Relaxed point defects in Ag6MgF12 (R-3)

Each is one defect in a periodic cell, named by the atoms that it adds and removes. Nearby atoms may have rearranged, and its site needn't be the most stable one. Unless it was free, the lattice is the bulk crystal's, which may come from another functional.

One Ag vacancy (Ag23F48Mg4, net moment 17 μB), relaxed in r2SCAN+rVV10:
75
Lattice="5.0082 8.6744 0 -10.0163 0 0 20.0326 11.5659 12.0988" pbc="T T T"
Mg 5.008 8.67 0.007
Ag 0.738 3.581 0.085
Ag -2.342 6.198 0.137
Ag 1.551 7.586 0.102
F 2.274 5.613 0.637
F -1.33 3.872 0.709
F -1.033 7.831 0.734
F -4.422 7.078 1.044
F 1.137 1.216 1.11
F 3.359 8.991 1.069
F 4.542 4.514 1.95
F -3.362 2.542 1.953
F -1.185 10.371 1.97
F 1.027 3.728 2.296
F 1.305 7.636 2.442
F -2.179 5.913 2.457
Ag 2.314 5.329 2.917
Ag -0.734 8.034 2.95
Mg -5.011 2.893 3.011
Ag -1.523 3.973 2.998
Ag 5.812 6.391 3.129
Ag 2.738 9.155 3.117
Ag 6.492 10.383 3.15
F 4.145 10.7 3.435
F 3.776 6.763 3.686
F 7.264 8.42 3.66
F 0.481 9.979 4.037
F 6.148 4.119 4.082
F 8.399 12.038 4.06
F 1.624 5.469 4.971
F 9.507 7.445 5.002
F 3.835 13.322 4.982
F 2.714 8.786 5.269
F 6.513 10.499 5.304
F 6.043 6.529 5.432
Ag 3.513 6.893 5.937
Mg 10.014 5.824 6.042
Ag 7.303 8.235 5.974
Ag 10.853 9.266 6.118
Ag 7.696 12.041 6.064
Ag 11.588 13.241 6.149
F 11.735 11.284 6.721
F 9.024 13.543 6.716
F 8.867 9.606 6.781
F 11.128 7.164 7.08
F 13.396 14.859 7.123
F 5.726 13.151 7.268
F 6.655 8.417 8.036
F 14.236 10.145 8.017
F 8.905 15.975 8.028
F 7.766 11.674 8.297
F 11.364 13.426 8.398
F 11.058 9.446 8.646
Ag 15.76 11.914 8.944
Ag 8.626 9.795 8.973
Ag 12.489 10.945 9.029
Ag 9.283 13.696 8.983
Mg 9.979 17.302 9.036
Ag 12.741 14.897 9.152
Ag 16.617 16.108 9.185
F 13.803 12.474 9.687
F 17.284 14.163 9.766
F 14.057 16.449 9.78
F 15.988 10.072 10.087
F 10.615 15.754 10.118
F 18.439 17.5 10.229
F 11.613 11.315 10.961
F 13.866 19 11.047
F 19.509 13.179 11.083
F 12.753 14.589 11.395
F 16.291 16.251 11.427
F 15.901 12.457 11.584
Ag 13.454 12.66 12.008
Ag 17.3 13.969 12.013
Ag 14.267 16.64 12.005
